Relaxed structures: Pnma PtSi(011) on Fm-3m Rh(111)

2 cells of PtSi(011) on 12 of Rh(111), with [100] along [10-1]; the film is strained by +0.4% and −4.4% in the plane and +2.6% along its normal. The learned potential PET-MAD placed the film on the substrate, for up to three pairs of terminations. DFT then relaxed up to 6 Å on each side of the interface, with the rest of the substrate held and the rest of the film rigid, and the same atoms of each slab alone.

The interface (32 Pt, 72 Rh and 32 Si atoms), relaxed in r2SCAN+rVV10:
136
Lattice="-5.3662 0 0 0 -13.9419 0 0 0 38.4" pbc="T T F"
Rh -4.022 -13.168 7.235
Rh -1.339 -13.168 7.235
Rh -5.364 -10.844 7.235
Rh -2.681 -10.844 7.235
Rh -4.022 -8.521 7.235
Rh -1.339 -8.521 7.235
Rh -5.364 -6.197 7.235
Rh -2.681 -6.197 7.235
Rh -4.022 -3.873 7.235
Rh -1.339 -3.873 7.235
Rh -5.364 -1.55 7.235
Rh -2.681 -1.55 7.235
Rh -5.365 -12.395 9.374
Rh -2.682 -12.395 9.374
Rh -4.024 -10.071 9.374
Rh -1.341 -10.071 9.374
Rh -5.365 -7.748 9.374
Rh -2.682 -7.748 9.374
Rh -4.024 -5.424 9.374
Rh -1.341 -5.424 9.374
Rh -5.365 -3.1 9.374
Rh -2.682 -3.1 9.374
Rh -4.024 -0.777 9.374
Rh -1.341 -0.777 9.374
Rh -5.36 -13.937 11.537
Rh -2.677 -13.937 11.537
Rh -4.019 -11.614 11.537
Rh -1.336 -11.614 11.537
Rh -5.36 -9.29 11.537
Rh -2.677 -9.29 11.537
Rh -4.019 -6.966 11.537
Rh -1.336 -6.966 11.537
Rh -5.36 -4.643 11.537
Rh -2.677 -4.643 11.537
Rh -4.019 -2.319 11.537
Rh -1.336 -2.319 11.537
Rh -4.005 -13.172 13.734
Rh -1.332 -13.169 13.73
Rh -2.688 -10.84 13.75
Rh 0 -10.845 13.75
Rh -4.029 -8.532 13.722
Rh -1.357 -8.53 13.707
Rh -2.683 -6.184 13.729
Rh -0.006 -6.208 13.718
Rh -4.018 -3.857 13.73
Rh -1.329 -3.876 13.748
Rh -5.35 -1.558 13.732
Rh -2.674 -1.555 13.743
Rh -4.049 -5.403 15.847
Rh -5.336 -12.431 15.881
Rh -2.678 -12.382 15.903
Rh -1.345 -10.073 15.929
Rh -2.699 -7.754 15.863
Rh -0.045 -7.799 15.855
Rh -1.32 -5.446 15.919
Rh -2.668 -3.105 15.936
Rh -3.995 -0.785 15.941
Rh -1.301 -0.812 15.874
Rh -4.034 -10.073 15.979
Rh -5.356 -3.103 15.964
Rh -4.131 -6.957 17.918
Rh -2.529 -13.916 18.02
Rh -2.708 -4.769 18.017
Rh -1.27 -11.614 18.068
Rh -0.029 -9.289 18.139
Rh -1.343 -6.994 18.123
Rh -5.304 -13.938 18.167
Rh -4.021 -11.619 18.171
Rh -2.714 -9.255 18.17
Rh -0.003 -4.673 18.153
Rh -3.988 -2.339 18.178
Rh -1.255 -2.313 18.205
Si -2.514 -10.841 19.866
Si -3.211 -7.286 19.888
Si -2.491 -3.553 19.851
Si -3.663 -0.35 19.884
Pt -1.577 -12.92 20.671
Pt -1.474 -5.788 20.682
Pt -4.233 -9.365 20.798
Pt -1.538 -8.727 20.915
Pt -4.159 -5.228 20.989
Pt -4.294 -2.381 20.956
Pt -4.243 -12.226 21.068
Pt -1.61 -1.763 21.13
Si -0.648 -10.829 21.78
Si -5.166 -7.296 21.772
Si -0.623 -3.861 21.861
Si -5.229 -0.325 21.933
Si -2.527 -12.607 22.866
Si -3.24 -9.126 22.922
Si -2.515 -5.628 22.856
Si -3.264 -2.137 23.034
Pt -1.536 -7.683 23.791
Pt -1.539 -0.698 23.835
Pt -4.209 -11.197 23.866
Pt -4.209 -4.236 23.865
Pt -1.525 -10.575 24.09
Pt -4.22 -7.108 24.115
Pt -1.527 -3.618 24.163
Pt -4.223 -0.114 24.207
Si -0.601 -12.633 25.024
Si -5.169 -9.168 24.998
Si -0.586 -5.704 25.011
Si -5.173 -2.205 25.034
Si -3.26 -10.949 26.058
Si -2.49 -7.465 26.057
Si -3.26 -3.978 26.058
Si -2.49 -0.494 26.057
Pt -4.224 -12.997 26.974
Pt -1.525 -9.509 26.974
Pt -4.224 -6.026 26.974
Pt -1.525 -2.538 26.974
Pt -1.554 -12.454 27.253
Pt -4.196 -8.969 27.255
Pt -1.554 -5.483 27.253
Pt -4.196 -1.998 27.255
Si -5.223 -11.003 28.175
Si -0.526 -7.515 28.176
Si -5.223 -4.032 28.175
Si -0.526 -0.544 28.176
Si -3.244 -12.732 29.281
Si -2.508 -9.245 29.278
Si -3.244 -5.761 29.281
Si -2.508 -2.274 29.278
Pt -1.499 -11.28 30.107
Pt -4.254 -7.796 30.107
Pt -1.499 -4.309 30.107
Pt -4.254 -0.825 30.107
Pt -4.208 -10.713 30.306
Pt -1.545 -7.227 30.307
Pt -4.208 -3.742 30.306
Pt -1.545 -0.256 30.307
Si -5.124 -12.772 31.192
Si -0.623 -9.287 31.189
Si -5.124 -5.801 31.192
Si -0.623 -2.316 31.189

The strained slab of Pnma PtSi(011) alone (32 Pt and 32 Si atoms), relaxed in r2SCAN+rVV10:
64
Lattice="-5.3662 0 0 0 -13.9419 0 0 0 25.6" pbc="T T F"
Si -2.465 -10.986 7.089
Si -3.293 -7.501 7.089
Si -2.465 -4.015 7.089
Si -3.293 -0.53 7.089
Pt -1.537 -13.055 8.069
Pt -4.221 -9.57 8.069
Pt -1.537 -6.084 8.069
Pt -4.221 -2.599 8.069
Pt -4.182 -12.436 8.253
Pt -1.576 -8.951 8.253
Pt -4.182 -5.465 8.253
Pt -1.576 -1.98 8.253
Si -0.585 -11.01 9.035
Si -5.172 -7.525 9.034
Si -0.585 -4.039 9.035
Si -5.172 -0.554 9.034
Si -2.558 -12.728 10.168
Si -3.2 -9.243 10.167
Si -2.558 -5.757 10.168
Si -3.2 -2.272 10.167
Pt -4.222 -11.276 11.113
Pt -1.535 -7.79 11.111
Pt -4.222 -4.305 11.113
Pt -1.535 -0.819 11.111
Pt -1.53 -10.708 11.365
Pt -4.226 -7.223 11.366
Pt -1.53 -3.737 11.365
Pt -4.226 -0.252 11.366
Si -0.578 -12.763 12.265
Si -5.18 -9.277 12.266
Si -0.578 -5.792 12.265
Si -5.18 -2.306 12.266
Si -3.264 -11.033 13.31
Si -2.493 -7.549 13.308
Si -3.264 -4.062 13.31
Si -2.493 -0.578 13.308
Pt -4.228 -13.081 14.225
Pt -1.529 -9.593 14.225
Pt -4.228 -6.11 14.225
Pt -1.529 -2.622 14.225
Pt -1.558 -12.538 14.504
Pt -4.2 -9.053 14.507
Pt -1.558 -5.567 14.504
Pt -4.2 -2.082 14.507
Si -5.227 -11.087 15.426
Si -0.53 -7.599 15.427
Si -5.227 -4.116 15.426
Si -0.53 -0.628 15.427
Si -3.248 -12.816 16.532
Si -2.512 -9.329 16.529
Si -3.248 -5.845 16.532
Si -2.512 -2.358 16.529
Pt -1.503 -11.364 17.358
Pt -4.258 -7.88 17.358
Pt -1.503 -4.393 17.358
Pt -4.258 -0.909 17.358
Pt -4.212 -10.797 17.557
Pt -1.549 -7.311 17.559
Pt -4.212 -3.826 17.557
Pt -1.549 -0.34 17.559
Si -5.128 -12.856 18.444
Si -0.626 -9.37 18.441
Si -5.128 -5.886 18.444
Si -0.626 -2.4 18.441
